Relaxed structures: CsLuTe2

Superlattices of CsLuTe2 and CsScTe2 were built with (0001) interfaces. Each has n planes of Lu and then n of Sc, and n was varied. Indices refer to the conventional cell of the ordered crystal (R-3m). Each stands free: its atoms and lattice relaxed, so the two kinds of layer share one in-plane lattice. The two pure crystals are given unstrained, in the same structure.

CsLuTe2 (R-3m), relaxed in PBEsol:
{"group": "R-3m", "cell": {"a": 4.395, "c": 26.243}, "sites": [["Cs", "3a", 0, 0, 0], ["Lu", "3b", 0, 0, 0.5], ["Te", "6c", 0, 0, 0.2296]]}

CsLuTe2 (R-3m), relaxed in r2SCAN+D3(BJ):
{"group": "R-3m", "cell": {"a": 4.429, "c": 26.534}, "sites": [["Cs", "3a", 0, 0, 0], ["Lu", "3b", 0, 0, 0.5], ["Te", "6c", 0, 0, 0.2292]]}

Cs2LuScTe4 (R-3m), 1 + 1 superlattice, relaxed in PBEsol:
{"group": "R-3m", "cell": {"a": 4.341, "c": 52.276}, "sites": [["Cs", "6c", 0, 0, 0.251], ["Lu", "3b", 0, 0, 0.5], ["Sc", "3a", 0, 0, 0], ["Te", "6c", 0, 0, 0.1347], ["Te", "6c", 0, 0, 0.3632]]}

Cs2LuScTe4 (R-3m), 1 + 1 superlattice, relaxed in r2SCAN:
{"group": "R-3m", "cell": {"a": 4.411, "c": 53.165}, "sites": [["Cs", "6c", 0, 0, 0.2491], ["Lu", "3a", 0, 0, 0], ["Sc", "3b", 0, 0, 0.5], ["Te", "6c", 0, 0, 0.1371], ["Te", "6c", 0, 0, 0.3649]]}

Cs2LuScTe4 (R-3m), 1 + 1 superlattice, relaxed in r2SCAN+D3(BJ):
{"group": "R-3m", "cell": {"a": 4.376, "c": 52.882}, "sites": [["Cs", "6c", 0, 0, 0.2509], ["Lu", "3b", 0, 0, 0.5], ["Sc", "3a", 0, 0, 0], ["Te", "6c", 0, 0, 0.1349], ["Te", "6c", 0, 0, 0.3631]]}

Cs2LuScTe4 (R-3m), 2 + 2 superlattice, relaxed in HSE06:
{"group": "R-3m", "cell": {"a": 4.415, "c": 105.984}, "sites": [["Cs", "3a", 0, 0, 0], ["Cs", "3b", 0, 0, 0.5], ["Cs", "6c", 0, 0, 0.2489], ["Lu", "6c", 0, 0, 0.3755], ["Sc", "6c", 0, 0, 0.1255], ["Te", "6c", 0, 0, 0.0581], ["Te", "6c", 0, 0, 0.1931], ["Te", "6c", 0, 0, 0.307], ["Te", "6c", 0, 0, 0.4441]]}

Cs2LuScTe4 (R-3m), 2 + 2 superlattice, relaxed in PBEsol:
{"group": "R-3m", "cell": {"a": 4.341, "c": 104.55}, "sites": [["Cs", "3a", 0, 0, 0], ["Cs", "3b", 0, 0, 0.5], ["Cs", "6c", 0, 0, 0.251], ["Lu", "6c", 0, 0, 0.1245], ["Sc", "6c", 0, 0, 0.3745], ["Te", "6c", 0, 0, 0.0561], ["Te", "6c", 0, 0, 0.1928], ["Te", "6c", 0, 0, 0.3071], ["Te", "6c", 0, 0, 0.4418]]}

Cs2LuScTe4 (R-3m), 2 + 2 superlattice, relaxed in r2SCAN:
{"group": "R-3m", "cell": {"a": 4.411, "c": 106.331}, "sites": [["Cs", "3a", 0, 0, 0], ["Cs", "3b", 0, 0, 0.5], ["Cs", "6c", 0, 0, 0.2509], ["Lu", "6c", 0, 0, 0.1245], ["Sc", "6c", 0, 0, 0.3745], ["Te", "6c", 0, 0, 0.056], ["Te", "6c", 0, 0, 0.193], ["Te", "6c", 0, 0, 0.3069], ["Te", "6c", 0, 0, 0.4421]]}

Cs2LuScTe4 (R-3m), 2 + 2 superlattice, relaxed in r2SCAN+D3(BJ):
{"group": "R-3m", "cell": {"a": 4.376, "c": 105.764}, "sites": [["Cs", "3a", 0, 0, 0], ["Cs", "3b", 0, 0, 0.5], ["Cs", "6c", 0, 0, 0.2491], ["Lu", "6c", 0, 0, 0.3755], ["Sc", "6c", 0, 0, 0.1255], ["Te", "6c", 0, 0, 0.058], ["Te", "6c", 0, 0, 0.193], ["Te", "6c", 0, 0, 0.3071], ["Te", "6c", 0, 0, 0.4439]]}

CsScTe2 (R-3m), relaxed in HSE06:
{"group": "R-3m", "cell": {"a": 4.349, "c": 26.406}, "sites": [["Cs", "3a", 0, 0, 0], ["Sc", "3b", 0, 0, 0.5], ["Te", "6c", 0, 0, 0.2267]]}

CsScTe2 (R-3m), relaxed in PBEsol:
{"group": "R-3m", "cell": {"a": 4.28, "c": 26.068}, "sites": [["Cs", "3a", 0, 0, 0], ["Sc", "3b", 0, 0, 0.5], ["Te", "6c", 0, 0, 0.2275]]}

CsScTe2 (R-3m), relaxed in r2SCAN+D3(BJ):
{"group": "R-3m", "cell": {"a": 4.317, "c": 26.369}, "sites": [["Cs", "3a", 0, 0, 0], ["Sc", "3b", 0, 0, 0.5], ["Te", "6c", 0, 0, 0.2273]]}
